Relaxed structures from a DFT study of Ti on W's site beside a vacancy of Se in free-standing monolayer 2H-WSe2

They can include metastable forms and reference structures, such as a clean host or a free molecule. Learned potentials proposed many of the starting structures, and made any amorphous part.

A slab (Se71TiW35, charge +2), relaxed in r2SCAN+rVV10:
107
Lattice="19.7951 0 0 -9.8975 17.143 0 0 0 19" pbc="T T F"
Se -8.159 16.116 7.75
Se 3.332 1.927 7.824
Se 16.464 1.927 7.823
Se -1.687 4.827 7.808
Se 1.687 4.825 7.809
Se 8.16 16.116 7.75
Se 6.616 1.923 7.884
Se 9.898 1.911 7.898
Se 13.179 1.923 7.884
Se 4.963 4.777 7.899
Se 8.251 4.771 7.908
Se 11.544 4.771 7.908
Se 14.833 4.777 7.898
Se -3.311 7.639 7.895
Se 0 7.629 7.895
Se 3.311 7.638 7.895
Se 6.605 7.623 7.906
Se 9.898 7.612 7.906
Se 13.19 7.624 7.906
Se -4.94 10.466 7.894
Se -1.65 10.484 7.893
Se 1.65 10.484 7.894
Se 4.94 10.465 7.893
Se 8.24 10.456 7.897
Se 11.555 10.456 7.898
Se -6.579 13.295 7.878
Se -3.286 13.328 7.887
Se 0 13.332 7.891
Se 3.286 13.328 7.887
Se 6.58 13.295 7.878
Se 9.898 13.285 7.855
Se -4.908 16.181 7.86
Se -1.641 16.195 7.891
Se 1.641 16.195 7.891
Se 4.908 16.181 7.86
Se 0 1.846 8.197
Ti 9.899 16.812 9.348
W 3.316 0.015 9.482
W 6.6 0.014 9.547
W 13.195 0.014 9.546
W 16.479 0.015 9.482
W 4.942 2.853 9.54
W 14.854 2.852 9.54
W -1.729 2.995 9.461
W 1.729 2.993 9.462
W 0 5.671 9.525
W -4.942 14.285 9.541
W 4.943 14.285 9.54
W 8.257 14.269 9.509
W 11.538 14.269 9.51
W 9.898 0.006 9.563
W 8.253 2.862 9.569
W 11.543 2.862 9.569
W -3.289 5.729 9.559
W 3.289 5.729 9.559
W 6.6 5.724 9.573
W 9.898 5.716 9.579
W 13.196 5.724 9.573
W -4.952 8.574 9.572
W -1.657 8.581 9.558
W 1.657 8.58 9.559
W 4.952 8.574 9.572
W 8.255 8.567 9.576
W 11.541 8.567 9.576
W -6.584 11.41 9.561
W -3.301 11.43 9.564
W 0 11.43 9.563
W 3.301 11.43 9.564
W 6.584 11.41 9.561
W 9.898 11.416 9.554
W -1.645 14.289 9.559
W 1.645 14.289 9.559
Se -8.261 16.233 11.138
Se 8.261 16.233 11.137
Se 3.222 1.912 11.174
Se 6.585 1.91 11.222
Se 9.898 1.904 11.239
Se 13.211 1.91 11.221
Se 16.575 1.912 11.174
Se -1.631 4.759 11.223
Se 1.631 4.759 11.223
Se 4.941 4.756 11.218
Se 8.244 4.763 11.243
Se 11.551 4.762 11.242
Se 14.855 4.756 11.217
Se -3.295 7.624 11.233
Se 0 7.595 11.198
Se 3.295 7.624 11.234
Se 6.599 7.623 11.245
Se 13.196 7.623 11.245
Se -4.942 10.478 11.24
Se -1.649 10.479 11.231
Se 1.649 10.479 11.231
Se 4.943 10.478 11.24
Se 8.245 10.479 11.233
Se 11.55 10.478 11.233
Se -6.608 13.34 11.2
Se -3.302 13.343 11.223
Se 0 13.336 11.23
Se 3.302 13.343 11.223
Se 6.608 13.34 11.2
Se 9.898 13.337 11.196
Se -4.963 16.207 11.188
Se -1.657 16.198 11.223
Se 1.657 16.198 11.223
Se 4.964 16.207 11.188
Se 9.898 7.616 11.25

A slab (Se71TiW35, charge +2, net moment 2 μB), relaxed in r2SCAN+rVV10:
107
Lattice="19.7951 0 0 -9.8975 17.143 0 0 0 19" pbc="T T F"
Se 3.337 1.917 7.813
Se 16.458 1.917 7.813
Se -1.686 4.819 7.796
Se 1.685 4.819 7.797
Se -8.172 16.113 7.759
Se 8.171 16.113 7.76
Se 6.613 1.919 7.875
Se 9.897 1.914 7.888
Se 13.182 1.919 7.875
Se 4.96 4.779 7.89
Se 8.254 4.769 7.899
Se 11.541 4.769 7.899
Se 14.834 4.779 7.89
Se -3.314 7.636 7.886
Se 0 7.628 7.889
Se 3.313 7.636 7.885
Se 6.602 7.623 7.897
Se 9.897 7.619 7.9
Se 13.193 7.622 7.897
Se -4.942 10.47 7.888
Se -1.647 10.48 7.885
Se 1.647 10.48 7.886
Se 4.942 10.47 7.888
Se 8.245 10.46 7.894
Se 11.549 10.46 7.894
Se -6.577 13.295 7.869
Se -3.291 13.325 7.881
Se 0 13.334 7.883
Se 3.29 13.325 7.882
Se 6.576 13.295 7.87
Se 9.897 13.301 7.858
Se -4.912 16.183 7.854
Se -1.639 16.192 7.883
Se 1.639 16.192 7.883
Se 4.911 16.182 7.855
Se 0 1.857 8.205
Ti 9.899 16.841 9.369
W 3.312 0.013 9.48
W 6.603 0.011 9.538
W 13.191 0.011 9.539
W 16.481 0.012 9.48
W 4.944 2.853 9.533
W 14.851 2.853 9.534
W 1.747 2.988 9.455
W 18.048 2.989 9.455
W -3.281 5.726 9.548
W 0 5.67 9.515
W 3.28 5.726 9.548
W -4.946 14.286 9.535
W 4.946 14.287 9.536
W 8.237 14.263 9.512
W 11.557 14.264 9.512
W 9.897 0.01 9.555
W 8.249 2.859 9.559
W 11.546 2.858 9.559
W 6.603 5.722 9.564
W 9.897 5.721 9.57
W 13.192 5.722 9.564
W -4.952 8.577 9.564
W -1.661 8.576 9.551
W 1.661 8.576 9.551
W 4.951 8.577 9.564
W 8.247 8.566 9.569
W 11.547 8.565 9.569
W -6.589 11.413 9.556
W -3.296 11.425 9.557
W 0 11.433 9.555
W 3.295 11.425 9.557
W 6.588 11.412 9.556
W 9.897 11.427 9.551
W -1.648 14.285 9.551
W 1.647 14.285 9.551
Se -8.256 16.222 11.144
Se 8.256 16.222 11.143
Se 3.235 1.906 11.169
Se 6.584 1.908 11.214
Se 9.897 1.906 11.23
Se 13.211 1.908 11.215
Se 16.56 1.905 11.169
Se -1.628 4.75 11.217
Se 1.627 4.749 11.216
Se 4.939 4.759 11.207
Se 8.247 4.76 11.233
Se 11.548 4.76 11.233
Se 14.856 4.759 11.207
Se -3.298 7.62 11.225
Se 0 7.595 11.189
Se 3.297 7.619 11.225
Se 6.595 7.62 11.238
Se 9.897 7.621 11.241
Se 13.2 7.62 11.238
Se -4.943 10.48 11.232
Se -1.646 10.475 11.224
Se 1.645 10.475 11.224
Se 4.942 10.48 11.233
Se 8.248 10.479 11.227
Se 11.546 10.479 11.227
Se -6.6 13.336 11.203
Se -3.305 13.34 11.215
Se 0 13.338 11.223
Se 3.304 13.34 11.216
Se 6.599 13.336 11.203
Se 9.898 13.348 11.193
Se -4.963 16.208 11.182
Se -1.654 16.195 11.214
Se 1.653 16.195 11.215
Se 4.962 16.207 11.183

A slab (Se71TiW35, charge +2, net moment 4 μB), relaxed in r2SCAN+rVV10:
107
Lattice="19.7951 0 0 -9.8975 17.143 0 0 0 19" pbc="T T F"
Se 3.307 1.917 7.812
Se 16.487 1.916 7.812
Se -1.678 4.805 7.776
Se 1.677 4.805 7.776
Se -8.213 16.15 7.82
Se 8.212 16.15 7.82
Se 0 1.926 7.869
Se 6.603 1.915 7.871
Se 9.897 1.912 7.88
Se 13.191 1.915 7.871
Se 4.956 4.769 7.87
Se 8.251 4.765 7.887
Se 11.543 4.765 7.887
Se 14.838 4.769 7.871
Se -3.311 7.627 7.867
Se 0 7.632 7.861
Se 3.31 7.627 7.867
Se 6.601 7.619 7.88
Se 9.897 7.618 7.889
Se 13.193 7.619 7.88
Se -4.946 10.47 7.879
Se -1.649 10.481 7.869
Se 1.648 10.481 7.869
Se 4.945 10.47 7.879
Se 8.248 10.466 7.884
Se 11.547 10.466 7.884
Se -6.575 13.304 7.859
Se -3.292 13.329 7.875
Se 0 13.334 7.872
Se 3.292 13.329 7.876
Se 6.575 13.304 7.86
Se 9.897 13.326 7.869
Se -4.918 16.185 7.851
Se -1.641 16.194 7.876
Se 1.64 16.194 7.876
Se 4.917 16.185 7.851
W 1.655 2.95 9.422
W -1.656 2.95 9.423
Ti 9.898 17.094 9.417
W 3.317 0.006 9.49
W 6.6 0.008 9.534
W 9.897 0.009 9.547
W 13.195 0.008 9.534
W 16.477 0.005 9.49
W 4.927 2.854 9.524
W 8.245 2.856 9.55
W 11.549 2.857 9.55
W 14.867 2.854 9.525
W -3.282 5.709 9.524
W 0 5.674 9.484
W 3.281 5.71 9.524
W 6.596 5.718 9.549
W 13.199 5.718 9.549
W -1.656 8.572 9.53
W 1.656 8.573 9.53
W 4.95 8.568 9.547
W 14.844 8.568 9.547
W -6.595 11.421 9.546
W -3.294 11.424 9.543
W 0 11.429 9.54
W 3.294 11.424 9.544
W 6.594 11.421 9.546
W 9.897 11.434 9.545
W -8.214 14.261 9.52
W -4.95 14.29 9.532
W -1.645 14.286 9.542
W 1.645 14.286 9.542
W 4.949 14.29 9.532
W 8.214 14.261 9.52
W 9.897 5.716 9.557
W 8.244 8.567 9.555
W 11.551 8.567 9.555
Se 3.199 1.914 11.142
Se 16.595 1.914 11.142
Se -8.259 16.227 11.132
Se 8.258 16.227 11.132
Se 6.574 1.909 11.203
Se 9.897 1.908 11.22
Se 13.22 1.909 11.204
Se -1.612 4.729 11.177
Se 1.612 4.729 11.177
Se 4.93 4.757 11.195
Se 8.243 4.76 11.219
Se 11.552 4.76 11.219
Se 14.864 4.757 11.195
Se -3.29 7.608 11.202
Se 0 7.589 11.17
Se 3.29 7.608 11.201
Se 6.592 7.616 11.222
Se 9.897 7.62 11.224
Se 13.203 7.616 11.223
Se -4.942 10.473 11.214
Se -1.645 10.469 11.208
Se 1.644 10.469 11.208
Se 4.942 10.473 11.214
Se 8.248 10.478 11.216
Se 11.547 10.478 11.216
Se -6.587 13.331 11.208
Se -3.301 13.337 11.205
Se 0 13.332 11.212
Se 3.3 13.337 11.205
Se 6.587 13.331 11.208
Se 9.897 13.355 11.189
Se -4.956 16.205 11.189
Se -1.653 16.195 11.208
Se 1.652 16.195 11.208
Se 4.955 16.205 11.19

A slab (Se71TiW35, net moment 2 μB), relaxed in r2SCAN+rVV10:
107
Lattice="19.7951 0 0 -9.8975 17.143 0 0 0 19" pbc="T T F"
Se -0.001 1.885 7.818
Se 3.296 1.921 7.815
Se 16.498 1.921 7.815
Se -1.672 4.798 7.778
Se 1.672 4.799 7.777
Se 0 7.64 7.849
Se 9.897 13.307 7.848
Se -8.212 16.148 7.775
Se 8.212 16.148 7.776
Se -4.923 16.183 7.841
Se 4.922 16.182 7.84
Se 6.601 1.915 7.867
Se 9.897 1.912 7.886
Se 13.194 1.915 7.867
Se 4.956 4.767 7.869
Se 8.249 4.765 7.892
Se 11.546 4.765 7.892
Se 14.839 4.767 7.87
Se -3.308 7.627 7.867
Se 3.308 7.627 7.867
Se 6.602 7.619 7.886
Se 9.898 7.614 7.893
Se 13.193 7.619 7.886
Se -4.946 10.47 7.877
Se -1.652 10.485 7.868
Se 1.651 10.485 7.868
Se 4.946 10.47 7.877
Se 8.245 10.464 7.884
Se 11.55 10.464 7.884
Se -6.591 13.313 7.864
Se -3.294 13.331 7.87
Se 0 13.336 7.872
Se 3.294 13.331 7.87
Se 6.591 13.313 7.863
Se -1.644 16.195 7.874
Se 1.643 16.195 7.874
W -1.598 2.928 9.403
W 1.596 2.929 9.403
Ti 9.898 17.053 9.373
W 3.304 0.003 9.469
W 6.592 0.008 9.528
W 9.897 0.004 9.544
W 13.202 0.008 9.528
W 16.49 0.002 9.469
W 4.927 2.856 9.515
W 8.24 2.856 9.55
W 14.868 2.855 9.516
W -3.28 5.708 9.52
W 0 5.69 9.473
W 3.279 5.709 9.519
W 6.591 5.717 9.549
W 13.204 5.716 9.55
W -4.946 8.569 9.546
W -1.652 8.574 9.525
W 1.651 8.574 9.524
W 4.946 8.569 9.546
W -6.59 11.421 9.542
W -3.299 11.429 9.54
W 0 11.43 9.536
W 3.299 11.429 9.539
W 6.59 11.421 9.542
W 9.897 11.428 9.54
W -4.949 14.291 9.524
W -1.649 14.288 9.538
W 1.648 14.288 9.538
W 4.948 14.291 9.523
W 8.259 14.278 9.503
W 11.535 14.278 9.503
W 11.554 2.856 9.55
W 9.897 5.713 9.56
W 8.247 8.567 9.556
W 11.547 8.567 9.556
Se 3.169 1.917 11.117
Se 16.625 1.916 11.118
Se -8.277 16.249 11.121
Se 8.277 16.248 11.119
Se 6.564 1.906 11.199
Se 9.897 1.905 11.213
Se 13.23 1.906 11.199
Se -1.597 4.718 11.158
Se 1.598 4.72 11.158
Se 4.922 4.75 11.191
Se 14.873 4.749 11.192
Se 8.238 4.758 11.218
Se 11.556 4.759 11.218
Se -3.284 7.604 11.196
Se 0 7.59 11.164
Se 3.283 7.604 11.196
Se 6.59 7.617 11.218
Se 9.897 7.618 11.225
Se 13.205 7.617 11.219
Se -4.943 10.476 11.211
Se -1.647 10.471 11.199
Se 1.647 10.471 11.199
Se 4.942 10.476 11.211
Se 8.246 10.482 11.211
Se 11.549 10.482 11.211
Se -6.61 13.349 11.185
Se -3.306 13.341 11.199
Se 0 13.335 11.203
Se 3.305 13.341 11.199
Se 6.61 13.349 11.186
Se 9.898 13.35 11.187
Se -4.973 16.209 11.174
Se -1.66 16.196 11.2
Se 1.659 16.196 11.2
Se 4.972 16.209 11.174

A slab (Se71TiW35), relaxed in r2SCAN+rVV10:
107
Lattice="19.7951 0 0 -9.8975 17.143 0 0 0 19" pbc="T T F"
Se 3.337 1.924 7.806
Se 16.457 1.924 7.806
Se -1.689 4.812 7.808
Se 1.688 4.812 7.808
Se -8.18 16.108 7.763
Se 8.179 16.108 7.763
Se 6.612 1.918 7.877
Se 9.897 1.913 7.897
Se 13.182 1.918 7.877
Se 4.961 4.778 7.892
Se 8.252 4.771 7.902
Se 11.542 4.771 7.902
Se 14.833 4.778 7.892
Se -3.311 7.636 7.885
Se 0 7.629 7.883
Se 3.31 7.636 7.885
Se 6.603 7.623 7.902
Se 9.897 7.619 7.909
Se 13.192 7.623 7.902
Se -4.943 10.467 7.895
Se -1.648 10.479 7.886
Se 1.648 10.479 7.886
Se 4.942 10.467 7.895
Se 8.245 10.464 7.896
Se 11.549 10.464 7.896
Se -6.573 13.292 7.863
Se -3.289 13.326 7.881
Se 0 13.332 7.887
Se 3.288 13.326 7.881
Se 6.572 13.292 7.863
Se 9.897 13.309 7.876
Se -4.92 16.182 7.861
Se -1.641 16.192 7.88
Se 1.64 16.192 7.88
Se 4.919 16.182 7.861
Se -0.001 1.851 8.152
W 1.72 2.953 9.443
W 18.074 2.953 9.443
Ti 9.898 16.879 9.37
W 3.301 0.03 9.472
W 6.606 0.007 9.536
W 13.189 0.007 9.537
W 16.493 0.03 9.472
W 4.941 2.854 9.531
W 14.853 2.854 9.531
W -3.288 5.731 9.547
W 0 5.68 9.511
W 3.287 5.731 9.548
W -1.657 8.574 9.549
W 1.656 8.574 9.549
W -8.212 14.267 9.511
W -4.949 14.275 9.533
W -1.649 14.289 9.549
W 1.649 14.289 9.549
W 4.948 14.275 9.533
W 8.211 14.267 9.511
W 9.897 0.001 9.553
W 8.245 2.863 9.56
W 11.549 2.863 9.56
W 6.602 5.722 9.565
W 9.897 5.715 9.573
W 13.193 5.722 9.565
W -4.948 8.57 9.565
W 4.948 8.57 9.565
W 8.246 8.572 9.571
W 11.549 8.572 9.571
W -6.59 11.419 9.557
W -3.293 11.428 9.555
W 0 11.427 9.553
W 3.293 11.428 9.555
W 6.59 11.419 9.557
W 9.897 11.422 9.553
Se -8.257 16.22 11.136
Se 8.257 16.221 11.136
Se 3.229 1.908 11.163
Se 6.581 1.905 11.21
Se 9.897 1.904 11.222
Se 13.214 1.905 11.21
Se 16.566 1.908 11.164
Se -1.627 4.739 11.194
Se 1.626 4.739 11.194
Se 4.937 4.755 11.206
Se 8.244 4.76 11.234
Se 11.551 4.76 11.234
Se 14.857 4.755 11.206
Se -3.293 7.618 11.224
Se 0 7.591 11.188
Se 3.292 7.618 11.224
Se 6.595 7.621 11.236
Se 9.897 7.621 11.237
Se 13.2 7.621 11.236
Se -4.942 10.478 11.226
Se -1.646 10.474 11.22
Se 1.645 10.474 11.22
Se 4.941 10.478 11.226
Se 8.248 10.484 11.228
Se 11.547 10.484 11.228
Se -6.595 13.336 11.208
Se -3.303 13.341 11.212
Se 0 13.337 11.215
Se 3.302 13.341 11.212
Se 6.594 13.336 11.208
Se 9.897 13.36 11.178
Se -4.974 16.209 11.168
Se -1.657 16.195 11.214
Se 1.656 16.195 11.214
Se 4.973 16.209 11.168

A slab (Se71TiW35, charge +1, net moment 3 μB), relaxed in r2SCAN+rVV10:
107
Lattice="19.7951 0 0 -9.8975 17.143 0 0 0 19" pbc="T T F"
Se 3.303 1.916 7.815
Se 16.492 1.916 7.815
Se -1.677 4.805 7.779
Se 1.676 4.806 7.779
Se 9.897 13.309 7.848
Se -8.203 16.149 7.784
Se 8.202 16.149 7.784
Se -4.919 16.182 7.846
Se 4.918 16.182 7.846
Se 0 1.906 7.891
Se 6.603 1.915 7.868
Se 9.897 1.911 7.879
Se 13.192 1.915 7.868
Se 4.954 4.77 7.868
Se 8.25 4.765 7.886
Se 11.544 4.765 7.886
Se 14.84 4.77 7.868
Se -3.31 7.628 7.867
Se 0 7.633 7.859
Se 3.31 7.628 7.867
Se 6.602 7.62 7.882
Se 9.897 7.615 7.885
Se 13.192 7.62 7.882
Se -4.945 10.47 7.873
Se -1.65 10.482 7.87
Se 1.65 10.482 7.87
Se 4.945 10.47 7.873
Se 8.245 10.464 7.879
Se 11.55 10.464 7.879
Se -6.589 13.31 7.865
Se -3.293 13.328 7.871
Se 0 13.334 7.871
Se 3.293 13.328 7.871
Se 6.588 13.31 7.865
Se -1.643 16.193 7.874
Se 1.642 16.193 7.874
W -1.649 2.956 9.427
W 1.649 2.956 9.426
Ti 9.897 17.012 9.385
W 3.315 -0.001 9.483
W 6.596 0.009 9.529
W 9.897 0.007 9.543
W 13.199 0.009 9.53
W 16.48 -0.001 9.483
W 4.928 2.854 9.521
W 8.245 2.857 9.546
W 11.549 2.857 9.546
W 14.866 2.854 9.521
W -3.284 5.711 9.523
W 0 5.68 9.485
W 3.283 5.711 9.523
W 6.593 5.716 9.546
W 13.201 5.716 9.546
W -4.949 8.571 9.544
W -1.654 8.572 9.529
W 1.653 8.572 9.529
W 4.949 8.572 9.544
W -6.589 11.417 9.54
W -3.3 11.426 9.54
W 0 11.429 9.538
W 3.299 11.426 9.54
W 6.589 11.417 9.541
W 9.897 11.426 9.537
W -4.948 14.288 9.526
W -1.648 14.285 9.539
W 1.647 14.285 9.539
W 4.947 14.288 9.526
W 8.256 14.278 9.506
W 11.538 14.278 9.506
W 9.897 5.716 9.554
W 8.249 8.567 9.551
W 11.545 8.567 9.551
Se 3.202 1.911 11.133
Se 16.593 1.91 11.133
Se -8.266 16.235 11.131
Se 8.266 16.235 11.131
Se 6.574 1.908 11.199
Se 9.897 1.906 11.214
Se 13.22 1.908 11.199
Se -1.612 4.733 11.179
Se 1.612 4.733 11.179
Se 4.93 4.756 11.192
Se 8.242 4.76 11.214
Se 11.553 4.76 11.215
Se 14.865 4.756 11.193
Se -3.291 7.61 11.198
Se 0 7.592 11.17
Se 3.29 7.61 11.198
Se 6.594 7.618 11.215
Se 9.897 7.619 11.221
Se 13.201 7.618 11.215
Se -4.944 10.475 11.213
Se -1.648 10.471 11.203
Se 1.647 10.471 11.203
Se 4.943 10.475 11.213
Se 8.247 10.479 11.209
Se 11.548 10.479 11.209
Se -6.608 13.341 11.186
Se -3.304 13.337 11.201
Se 0 13.333 11.207
Se 3.304 13.337 11.201
Se 6.607 13.341 11.186
Se 9.897 13.344 11.187
Se -4.96 16.202 11.182
Se -1.655 16.195 11.202
Se 1.655 16.195 11.202
Se 4.959 16.201 11.182

A slab (Se71TiW35, charge +1, net moment 1 μB), relaxed in r2SCAN+rVV10:
107
Lattice="19.7951 0 0 -9.8975 17.143 0 0 0 19" pbc="T T F"
Se 3.333 1.924 7.818
Se 16.462 1.924 7.82
Se -1.687 4.819 7.808
Se 1.686 4.819 7.807
Se -8.17 16.113 7.758
Se 8.169 16.113 7.758
Se 6.613 1.919 7.879
Se 9.898 1.912 7.896
Se 13.182 1.92 7.881
Se 4.961 4.776 7.894
Se 8.252 4.77 7.903
Se 11.543 4.77 7.904
Se 14.833 4.776 7.895
Se -3.311 7.636 7.89
Se -0.001 7.629 7.889
Se 3.31 7.636 7.889
Se 6.603 7.622 7.902
Se 9.897 7.615 7.905
Se 13.191 7.622 7.903
Se -4.942 10.467 7.894
Se -1.649 10.481 7.89
Se 1.648 10.481 7.889
Se 4.941 10.467 7.893
Se 8.243 10.459 7.896
Se 11.552 10.459 7.896
Se -6.578 13.294 7.872
Se -3.288 13.327 7.884
Se 0 13.333 7.889
Se 3.288 13.327 7.884
Se 6.577 13.294 7.872
Se 9.897 13.295 7.862
Se -4.913 16.181 7.859
Se -1.641 16.193 7.886
Se 1.64 16.193 7.886
Se 4.912 16.182 7.86
Se -0.001 1.851 8.16
Ti 9.896 16.85 9.361
W 3.312 0.016 9.479
W 6.602 0.011 9.541
W 13.192 0.011 9.542
W 16.484 0.017 9.48
W 4.943 2.853 9.535
W 14.852 2.853 9.537
W -1.72 2.976 9.455
W 1.72 2.976 9.453
W 0 5.677 9.519
W -8.239 14.267 9.511
W -4.945 14.282 9.537
W 4.945 14.282 9.537
W 8.239 14.267 9.511
W 9.897 0.004 9.558
W 8.248 2.862 9.563
W 11.547 2.862 9.564
W -3.288 5.729 9.553
W 3.288 5.729 9.552
W 6.6 5.722 9.567
W 9.897 5.716 9.573
W 13.194 5.722 9.568
W -4.951 8.572 9.568
W -1.658 8.577 9.553
W 1.657 8.577 9.553
W 4.95 8.572 9.567
W 8.25 8.568 9.571
W 11.544 8.568 9.572
W -6.588 11.414 9.558
W -3.298 11.429 9.559
W 0 11.429 9.557
W 3.297 11.428 9.559
W 6.587 11.414 9.558
W 9.897 11.419 9.552
W -1.647 14.288 9.554
W 1.647 14.288 9.554
Se -8.259 16.227 11.137
Se 8.258 16.226 11.139
Se 3.224 1.909 11.166
Se 6.583 1.908 11.216
Se 9.897 1.905 11.229
Se 13.212 1.907 11.217
Se 16.571 1.909 11.168
Se -1.628 4.751 11.211
Se 1.628 4.75 11.209
Se 4.939 4.756 11.21
Se 8.244 4.761 11.236
Se 11.55 4.761 11.236
Se 14.856 4.756 11.212
Se -3.295 7.621 11.228
Se 0 7.594 11.193
Se 3.294 7.62 11.227
Se 6.597 7.621 11.238
Se 9.897 7.618 11.242
Se 13.197 7.621 11.239
Se -4.943 10.478 11.232
Se -1.648 10.477 11.225
Se 1.647 10.476 11.225
Se 4.942 10.478 11.232
Se 8.246 10.48 11.228
Se 11.548 10.48 11.229
Se -6.603 13.338 11.202
Se -3.303 13.342 11.217
Se 0 13.337 11.222
Se 3.302 13.341 11.217
Se 6.602 13.338 11.202
Se 9.897 13.346 11.189
Se -4.966 16.207 11.18
Se -1.657 16.196 11.218
Se 1.656 16.196 11.218
Se 4.966 16.207 11.181

A slab (Se71TiW35, charge +1, net moment 3 μB), relaxed in r2SCAN+rVV10:
107
Lattice="19.7951 0 0 -9.8975 17.143 0 0 0 19" pbc="T T F"
Se 0 1.906 7.804
Se 3.303 1.923 7.811
Se 16.492 1.923 7.81
Se -1.675 4.796 7.777
Se 1.674 4.797 7.777
Se -8.221 16.152 7.819
Se -4.922 16.185 7.847
Se 4.922 16.185 7.846
Se 8.221 16.152 7.818
Se 6.602 1.915 7.87
Se 9.897 1.912 7.885
Se 13.192 1.915 7.868
Se 4.958 4.766 7.871
Se 8.249 4.765 7.89
Se 11.544 4.765 7.889
Se 14.836 4.766 7.869
Se -3.309 7.626 7.865
Se -0.001 7.635 7.851
Se 3.308 7.625 7.866
Se 6.602 7.619 7.883
Se 9.897 7.616 7.895
Se 13.192 7.619 7.882
Se -4.947 10.468 7.881
Se -1.651 10.483 7.866
Se 1.65 10.482 7.866
Se 4.946 10.468 7.882
Se 8.247 10.467 7.886
Se 11.547 10.467 7.886
Se -6.576 13.305 7.855
Se -3.292 13.332 7.874
Se -0.001 13.335 7.872
Se 3.291 13.332 7.873
Se 6.575 13.305 7.855
Se 9.897 13.327 7.873
Se -1.643 16.196 7.873
Se 1.642 16.195 7.872
W -1.613 2.919 9.403
W 1.613 2.921 9.402
Ti 9.897 17.141 9.415
W 3.309 0.012 9.479
W 6.597 0.007 9.532
W 9.897 0.004 9.545
W 13.197 0.007 9.53
W 16.486 0.013 9.477
W 4.926 2.855 9.519
W 11.553 2.858 9.55
W 14.868 2.855 9.518
W -3.282 5.708 9.52
W -0.001 5.681 9.474
W 3.281 5.708 9.521
W 6.594 5.718 9.55
W 13.2 5.719 9.549
W -1.654 8.573 9.524
W 1.652 8.573 9.525
W 4.947 8.563 9.547
W 14.847 8.563 9.546
W -6.596 11.425 9.546
W -3.295 11.427 9.541
W 0 11.427 9.536
W 3.294 11.427 9.541
W 6.595 11.425 9.546
W 9.897 11.431 9.547
W -8.208 14.261 9.518
W -4.952 14.289 9.529
W -1.646 14.29 9.539
W 1.645 14.29 9.539
W 4.951 14.289 9.528
W 8.206 14.262 9.518
W 8.242 2.857 9.551
W 9.897 5.712 9.559
W 8.243 8.568 9.557
W 11.551 8.568 9.557
Se 3.172 1.92 11.13
Se 16.62 1.921 11.131
Se -8.265 16.236 11.123
Se 8.265 16.237 11.123
Se 6.568 1.907 11.201
Se 9.898 1.905 11.215
Se 13.226 1.907 11.2
Se -1.605 4.717 11.155
Se 1.602 4.717 11.156
Se 4.925 4.751 11.193
Se 8.239 4.759 11.22
Se 11.555 4.759 11.219
Se 14.868 4.751 11.192
Se -3.285 7.603 11.197
Se -0.001 7.585 11.164
Se 3.283 7.603 11.198
Se 6.59 7.616 11.222
Se 9.897 7.617 11.223
Se 13.204 7.616 11.222
Se -4.941 10.471 11.21
Se -1.646 10.468 11.203
Se 1.645 10.468 11.203
Se 4.94 10.472 11.21
Se 8.246 10.48 11.217
Se 11.548 10.48 11.216
Se -6.587 13.335 11.21
Se -3.301 13.34 11.201
Se 0 13.332 11.205
Se 3.3 13.34 11.2
Se 6.585 13.335 11.209
Se 9.896 13.359 11.183
Se -4.966 16.21 11.181
Se -1.656 16.196 11.205
Se 1.656 16.196 11.205
Se 4.966 16.211 11.179

A slab (Se71TiW35, charge +1, net moment 5 μB), relaxed in r2SCAN+rVV10:
107
Lattice="19.7951 0 0 -9.8975 17.143 0 0 0 19" pbc="T T F"
Se 3.358 1.883 7.78
Se 16.438 1.882 7.783
Se -1.667 4.838 7.771
Se 1.665 4.838 7.771
Se -8.217 16.16 7.848
Se 8.215 16.16 7.847
Se -0.001 1.941 7.918
Se 6.62 1.907 7.868
Se 9.898 1.906 7.881
Se 13.174 1.907 7.869
Se 4.964 4.772 7.862
Se 8.256 4.766 7.885
Se 11.538 4.766 7.885
Se 14.83 4.773 7.863
Se -3.314 7.639 7.87
Se 0 7.646 7.863
Se 3.313 7.638 7.87
Se 6.604 7.626 7.888
Se 9.897 7.625 7.895
Se 13.191 7.626 7.888
Se -4.949 10.478 7.89
Se -1.649 10.483 7.882
Se 1.649 10.483 7.883
Se 4.949 10.478 7.89
Se 8.25 10.476 7.9
Se 11.545 10.476 7.9
Se -6.583 13.312 7.879
Se -3.291 13.324 7.887
Se 0 13.331 7.884
Se 3.291 13.324 7.888
Se 6.583 13.312 7.88
Se 9.896 13.335 7.886
Se -4.907 16.171 7.856
Se -1.637 16.185 7.879
Se 1.636 16.184 7.879
Se 4.906 16.17 7.857
W 1.766 2.933 9.388
W 18.03 2.935 9.39
W 6.61 0.001 9.536
W 9.897 0.004 9.55
W 13.184 0.001 9.537
W 4.94 2.847 9.513
W 14.854 2.847 9.513
W 8.252 2.857 9.548
W 11.543 2.858 9.548
W -3.29 5.714 9.511
W -0.001 5.704 9.488
W 3.289 5.714 9.511
W 6.6 5.716 9.545
W 13.193 5.716 9.545
W -1.654 8.573 9.538
W 1.654 8.572 9.538
W -8.227 14.269 9.541
W -4.943 14.287 9.545
W 4.943 14.287 9.546
W 8.225 14.27 9.541
W -6.556 17.14 9.499
W 6.556 17.14 9.501
Ti 9.896 17.119 9.459
W 9.897 5.719 9.557
W -4.951 8.574 9.553
W 4.95 8.574 9.553
W 8.246 8.57 9.563
W 11.548 8.571 9.563
W -6.593 11.425 9.56
W -3.296 11.423 9.556
W 0 11.43 9.553
W 3.295 11.423 9.556
W 6.593 11.425 9.561
W 9.897 11.443 9.562
W -1.644 14.283 9.552
W 1.644 14.283 9.552
Se 3.235 1.903 11.155
Se 6.582 1.91 11.199
Se 9.897 1.907 11.219
Se 13.212 1.91 11.199
Se 16.558 1.904 11.156
Se -1.624 4.712 11.156
Se 1.623 4.711 11.154
Se 4.932 4.753 11.183
Se 8.244 4.76 11.217
Se 11.55 4.76 11.218
Se 14.862 4.753 11.183
Se -3.293 7.6 11.202
Se 0 7.594 11.182
Se 3.293 7.599 11.202
Se 6.592 7.613 11.223
Se 9.897 7.619 11.229
Se 13.202 7.613 11.223
Se -4.943 10.472 11.226
Se -1.646 10.466 11.218
Se 1.645 10.466 11.219
Se 4.943 10.472 11.227
Se 8.248 10.478 11.227
Se 11.547 10.479 11.227
Se -6.588 13.336 11.22
Se -3.297 13.333 11.217
Se 0 13.332 11.223
Se 3.296 13.333 11.218
Se 6.588 13.337 11.222
Se 9.897 13.36 11.214
Se -8.243 16.239 11.151
Se -4.939 16.199 11.199
Se -1.649 16.194 11.214
Se 1.648 16.194 11.214
Se 4.938 16.199 11.199
Se 8.244 16.239 11.154
